Relaxed surfaces of Th35N36 (P4/mmm)

Miller indices refer to the conventional cell with roughly a = 11.0 Å, c = 10.3 Å. A slab's termination, or an adsorbate's site, needn't be the most stable one. Unless it was free, the lattice is the bulk crystal's, which may come from another functional.

A (110) slab with N22Th22 beyond the crystal's formula (166 N and 162 Th atoms), relaxed in r2SCAN:
328
Lattice="15.4941 0 0 0 20.6828 0 0 0 31.1141" pbc="T T F"
N 7.738 10.36 7.724
N 7.747 20.638 7.699
Th 2.308 2.261 7.805
Th 12.959 2.368 7.826
N 7.824 5.189 7.845
Th 15.485 5.199 7.794
Th 2.481 7.881 7.832
Th 12.976 7.875 7.829
Th 12.981 12.74 7.825
Th 2.52 12.771 7.828
Th 15.481 15.508 7.799
Th 2.495 18.187 7.843
Th 12.981 18.203 7.839
Th 7.833 2.598 7.923
N 10.495 2.592 7.912
Th 10.358 5.205 7.854
Th 5.182 5.316 7.879
N 2.499 5.477 7.942
N 5.011 7.738 7.883
N 10.471 7.725 7.927
Th 5.267 10.35 7.879
Th 10.218 10.35 7.887
Th 7.747 12.946 7.946
N 5.007 12.964 7.928
N 10.48 12.955 7.948
Th 5.139 15.526 7.875
N 7.764 15.475 7.919
Th 10.366 15.524 7.857
N 10.49 18.047 7.946
N 4.994 18.079 7.903
Th 5.306 20.557 7.861
Th 10.214 20.654 7.89
N 12.606 0.037 8.007
N 0.026 2.792 7.987
N 12.915 5.373 7.983
N 15.457 7.501 8.022
Th 7.759 7.757 7.967
N 2.893 10.436 8.013
N 12.593 10.401 8.018
N 15.457 13.187 8.038
N 2.579 15.608 7.985
N 12.898 15.646 8.003
N 15.472 17.818 8.041
Th 7.748 18.068 7.979
N 2.852 20.679 7.991
N 2.51 2.519 10.118
N 12.932 2.551 10.142
N 2.551 12.906 10.149
N 12.936 12.9 10.149
N 5.126 5.198 10.245
N 10.367 5.18 10.216
N 15.483 5.166 10.161
N 2.549 7.798 10.168
N 12.934 7.795 10.163
N 5.136 15.5 10.229
N 10.36 15.509 10.21
N 15.488 15.506 10.19
N 2.547 18.109 10.166
N 12.938 18.125 10.167
N 7.758 2.601 10.344
N 10.367 10.347 10.312
N 5.13 10.351 10.303
N 7.749 12.955 10.344
N 5.129 20.664 10.303
N 10.367 20.673 10.315
Th 7.742 0.002 10.359
Th 5.168 2.58 10.386
Th 10.331 2.58 10.422
Th 2.569 5.156 10.374
Th 7.738 5.173 10.408
Th 12.928 5.177 10.432
Th 5.177 7.781 10.428
N 7.761 7.761 10.395
Th 10.323 7.776 10.443
Th 15.485 7.808 10.445
Th 7.749 10.354 10.38
Th 5.167 12.926 10.441
Th 10.331 12.925 10.444
Th 15.488 12.888 10.448
Th 2.559 15.512 10.447
Th 5.173 18.097 10.439
N 7.76 18.079 10.408
Th 15.474 2.541 10.458
Th 12.941 10.344 10.471
Th 2.548 10.35 10.462
Th 7.746 15.515 10.46
Th 12.93 15.516 10.454
Th 10.326 18.103 10.456
Th 15.489 18.135 10.459
Th 2.557 20.666 10.469
Th 12.941 20.674 10.476
N -0.001 10.338 10.602
N 15.491 20.679 10.602
N 7.743 0.007 12.807
N 7.749 10.348 12.832
Th 7.745 2.547 12.938
Th 2.587 2.592 12.94
Th 5.158 5.165 12.915
Th 10.331 5.171 12.95
N 2.602 0.001 13.021
Th 5.194 0.003 12.954
Th 10.296 0.001 12.981
N 12.885 -0.002 13.032
N 0.002 2.574 13.017
N 5.211 2.558 12.99
N 10.277 2.553 13.038
Th 12.905 2.594 12.976
Th 0 5.166 12.951
N 2.588 5.17 12.993
N 7.738 5.175 13.025
N 12.904 5.173 13.02
Th 2.584 7.75 12.965
N 0.009 7.756 13.01
N 5.205 7.786 13.042
Th 7.748 7.808 12.963
N 10.286 7.791 13.048
Th 12.91 7.753 12.981
N 2.606 10.335 13.022
Th 5.201 10.348 12.975
Th 10.294 10.349 12.985
N 12.886 10.341 13.029
Th 15.492 10.345 13.034
N 0.002 12.923 13.028
Th 2.582 12.935 12.984
Th 7.748 12.892 12.965
Th 12.911 12.937 12.996
N 2.583 15.507 13.033
Th 5.163 15.511 12.968
Th 10.332 15.514 12.982
N 12.91 15.51 13.041
Th 15.492 15.509 12.981
N 0.003 18.098 13.031
Th 2.585 18.085 12.984
Th 7.75 18.144 12.977
Th 12.907 18.091 12.998
Th 15.49 20.676 13.033
N 5.202 12.892 13.051
N 10.292 12.895 13.055
N 7.747 15.527 13.055
N 5.211 18.136 13.055
N 10.283 18.141 13.072
N 4.968 0.003 15.545
Th 5.199 2.537 15.539
Th 0.001 2.61 15.547
N 2.615 2.585 15.526
N 7.741 2.75 15.523
N 0.002 5.171 15.538
Th 2.598 5.167 15.542
N 5.193 5.165 15.525
Th 7.746 5.168 15.549
N 10.298 5.169 15.546
Th 12.897 5.17 15.55
N 7.741 7.587 15.539
Th 0.001 7.732 15.549
N 2.612 7.753 15.537
N 4.965 10.34 15.549
N 0 0 15.557
Th 2.552 0.001 15.551
Th 12.942 -0.001 15.563
Th 10.294 2.538 15.551
N 12.884 2.582 15.554
Th 5.2 7.8 15.552
Th 10.294 7.8 15.557
N 12.884 7.758 15.557
N 0 10.341 15.557
Th 2.548 10.34 15.554
N 10.529 10.342 15.565
Th 12.946 10.343 15.56
N 2.611 12.925 15.557
Th 5.201 12.883 15.557
Th 10.295 12.883 15.562
N 12.883 12.93 15.577
Th -0.001 12.951 15.565
N 7.754 13.096 15.575
Th 2.597 15.513 15.564
N 5.196 15.514 15.568
Th 7.748 15.515 15.565
N 10.301 15.518 15.589
Th 12.896 15.516 15.572
N 15.492 15.512 15.576
N 7.753 17.933 15.591
Th -0.001 18.073 15.567
N 2.61 18.101 15.56
Th 5.2 18.145 15.563
Th 10.295 18.146 15.576
N 12.879 18.098 15.588
N 10.526 20.679 15.569
N 5.211 2.542 18.042
Th 0.004 0.007 18.081
N 2.609 0.002 18.082
Th 5.198 -0.001 18.133
N 12.892 -0.001 18.093
Th 7.744 2.538 18.137
N 10.283 2.547 18.059
Th 2.587 2.592 18.116
Th 12.909 2.598 18.13
N 15.491 2.585 18.083
Th 0.002 5.174 18.133
N 2.584 5.173 18.073
Th 5.162 5.169 18.133
N 7.747 5.156 18.059
Th 10.331 5.172 18.146
N 12.911 5.176 18.082
Th 2.584 7.746 18.118
Th 12.913 7.748 18.13
N 5.202 7.788 18.06
Th 7.746 7.791 18.149
N 10.292 7.791 18.063
N 15.492 7.76 18.086
Th 0.002 10.338 18.08
N 2.608 10.342 18.086
Th 5.2 10.334 18.129
Th 10.293 10.335 18.139
N 12.888 10.348 18.092
Th 2.584 12.93 18.133
N 5.208 12.892 18.066
N 10.289 12.897 18.072
Th 12.91 12.933 18.149
N 15.485 12.927 18.104
N 2.59 15.51 18.094
N 7.756 15.508 18.089
N 12.906 15.513 18.121
Th 2.59 18.089 18.138
N 5.217 18.13 18.076
N 10.284 18.125 18.124
N 15.492 18.109 18.097
Th 7.746 12.875 18.151
Th 0 15.516 18.163
Th 5.163 15.511 18.164
Th 10.336 15.518 18.199
Th 7.749 18.136 18.176
Th 12.907 18.09 18.174
Th 10.3 20.68 18.16
N 7.745 10.335 18.282
N 7.751 20.675 18.307
N 0.003 0.004 20.512
N 0.001 10.345 20.512
Th 2.553 0.009 20.638
Th 12.937 0.017 20.645
Th 2.553 10.339 20.643
Th 0.006 2.548 20.656
Th 5.168 2.58 20.658
N 7.734 2.604 20.707
Th 10.321 2.586 20.675
Th 2.564 5.167 20.66
Th 7.748 5.168 20.654
Th 12.935 5.171 20.667
Th 0.006 7.795 20.666
Th 5.163 7.758 20.67
Th 10.328 7.757 20.673
Th 7.745 10.329 20.734
Th 12.946 10.332 20.652
Th 0.009 12.874 20.669
Th 5.171 12.906 20.671
N 7.733 12.922 20.719
Th 10.317 12.902 20.686
Th 2.566 15.505 20.682
Th 7.756 15.51 20.706
Th 12.925 15.527 20.741
Th 0.02 18.142 20.656
Th 5.163 18.103 20.692
Th 10.326 18.102 20.728
N 5.127 0.009 20.799
N 10.365 0.019 20.811
N 7.745 7.728 20.77
N 5.127 10.335 20.802
N 10.364 10.331 20.811
N 7.736 18.082 20.77
Th 7.752 20.68 20.755
N 2.556 2.558 20.948
N 12.947 2.573 20.948
N 0.006 5.177 20.924
N 5.134 5.174 20.904
N 10.359 5.182 20.885
N 12.945 12.885 20.946
N 5.127 15.503 20.898
N 10.368 15.485 20.87
N 2.558 7.782 20.965
N 12.943 7.777 20.965
N 2.56 12.888 20.952
N 0.011 15.517 20.953
N 2.562 18.132 20.973
N 12.984 18.163 20.996
N 12.642 0.004 23.124
Th 7.746 2.614 23.135
N 0.022 2.864 23.073
N 2.596 5.037 23.111
N 12.915 5.075 23.13
N 0.037 7.496 23.076
N 12.602 10.247 23.101
N 2.901 10.282 23.097
Th 7.735 12.926 23.147
N 0.037 13.181 23.093
N 2.579 15.31 23.132
N 15.468 17.891 23.128
N 2.888 20.646 23.107
Th 5.28 0.029 23.224
N 5.005 2.636 23.169
N 10.5 2.603 23.211
N 7.73 5.208 23.195
Th 10.356 5.156 23.239
N 5.014 7.728 23.166
Th 7.747 7.737 23.168
N 10.487 7.719 23.186
Th 5.276 10.333 23.227
Th 10.227 10.333 23.235
N 10.483 12.945 23.231
N 5.023 12.958 23.187
N 12.995 15.206 23.172
Th 10.312 15.367 23.235
N 4.999 18.091 23.202
Th 7.661 18.085 23.191
Th 10.188 0.126 23.253
Th 2.513 2.479 23.275
Th 12.999 2.496 23.271
Th 0.013 5.174 23.316
Th 5.128 5.159 23.257
Th 2.513 7.943 23.289
Th 12.974 7.911 23.286
Th 2.518 12.808 23.285
Th 13.013 12.802 23.282
Th 0.01 15.484 23.32
Th 5.136 15.478 23.26
N 7.67 15.494 23.27
Th 2.535 18.315 23.288
Th 13.186 18.422 23.309
N 7.747 0.045 23.415
N 7.756 10.323 23.39

A (110) slab (72 N and 70 Th atoms), relaxed in r2SCAN:
142
Lattice="10.3414 0 0 0 15.4941 0 0 0 28.9579" pbc="T T F"
N 0 0 7.888
Th 2.518 0 8.116
Th 7.823 0 8.116
Th 0 2.544 8.131
Th 5.171 2.565 8.104
N 5.171 5.139 8.122
N 0 5.166 8.137
Th 2.587 5.181 8.118
Th 7.754 5.181 8.118
Th 0 7.747 8.088
N 2.591 7.747 8.088
Th 5.171 7.747 8.135
N 7.75 7.747 8.088
N 0 10.328 8.137
Th 2.587 10.313 8.118
Th 7.754 10.313 8.118
N 5.171 10.355 8.122
Th 0 12.95 8.131
Th 5.171 12.929 8.104
N 5.171 0 8.174
N 2.557 2.542 8.19
N 7.785 2.542 8.19
N 2.557 12.952 8.19
N 7.785 12.952 8.19
N 2.723 0 10.395
N 7.618 0 10.395
N 5.171 2.561 10.449
N 0 2.744 10.427
N 0 7.747 10.432
N 0 12.75 10.427
N 5.171 12.933 10.449
N 2.581 5.128 10.486
N 7.76 5.128 10.486
N 5.171 7.747 10.528
N 2.581 10.367 10.486
N 7.76 10.367 10.486
Th 5.171 0 10.687
Th 2.56 2.561 10.659
Th 7.782 2.561 10.659
Th 0 5.195 10.664
Th 5.171 5.16 10.661
Th 2.593 7.747 10.653
Th 7.748 7.747 10.653
Th 0 10.299 10.664
Th 5.171 10.334 10.661
Th 2.56 12.933 10.659
Th 7.782 12.933 10.659
Th 0 7.747 13.118
Th 2.58 0 13.187
Th 7.762 0 13.187
N 2.534 2.534 13.247
N 7.807 2.534 13.247
Th 0 2.57 13.177
Th 5.171 2.58 13.172
Th 2.584 5.158 13.164
Th 7.758 5.158 13.164
Th 5.171 7.747 13.162
Th 2.584 10.337 13.164
Th 7.758 10.337 13.164
Th 0 12.924 13.177
Th 5.171 12.914 13.172
N 2.534 12.96 13.247
N 7.807 12.96 13.247
N 5.171 0 13.29
N 0 5.159 13.3
N 5.171 5.175 13.27
N 2.579 7.747 13.302
N 7.763 7.747 13.302
N 0 10.336 13.3
N 5.171 10.319 13.27
N 0 0 13.45
N 0 7.747 15.508
N 2.579 0 15.656
N 7.763 0 15.656
N 0 2.588 15.657
N 5.171 2.572 15.688
N 2.534 5.213 15.711
N 7.807 5.213 15.711
N 5.171 7.747 15.668
N 2.534 10.281 15.711
N 7.807 10.281 15.711
N 0 12.906 15.657
N 5.171 12.922 15.688
Th 0 0 15.84
Th 5.171 0 15.795
Th 2.584 2.59 15.794
Th 7.758 2.59 15.794
Th 0 5.177 15.781
Th 5.171 5.167 15.786
Th 2.58 7.747 15.771
Th 7.762 7.747 15.771
Th 0 10.317 15.781
Th 5.171 10.327 15.786
Th 2.584 12.905 15.794
Th 7.758 12.905 15.794
Th 2.593 0 18.304
Th 7.748 0 18.304
Th 0 2.552 18.294
Th 5.171 2.587 18.296
Th 2.56 5.186 18.299
Th 7.782 5.186 18.299
Th 5.171 7.747 18.271
Th 2.56 10.308 18.299
Th 7.782 10.308 18.299
Th 0 12.942 18.294
Th 5.171 12.907 18.296
N 5.171 0 18.43
N 0 0 18.526
N 2.581 2.62 18.471
N 7.76 2.62 18.471
N 0 5.003 18.531
N 5.171 5.186 18.509
N 5.171 10.308 18.509
N 0 10.491 18.531
N 2.581 12.875 18.471
N 7.76 12.875 18.471
N 2.723 7.747 18.563
N 7.618 7.747 18.563
Th 5.171 0 20.823
N 0 2.581 20.821
Th 2.587 2.566 20.84
N 5.171 2.608 20.836
Th 7.754 2.566 20.84
Th 0 5.203 20.827
N 2.557 5.205 20.768
N 7.785 5.205 20.768
Th 2.518 7.747 20.842
N 5.171 7.747 20.784
Th 7.823 7.747 20.842
Th 0 10.291 20.827
N 2.557 10.289 20.768
N 7.785 10.289 20.768
N 0 12.913 20.821
Th 2.587 12.928 20.84
N 5.171 12.886 20.836
Th 7.754 12.928 20.84
Th 0 0 20.87
N 2.591 0 20.87
N 7.75 0 20.87
Th 5.171 5.182 20.854
Th 5.171 10.312 20.854
N 0 7.747 21.069
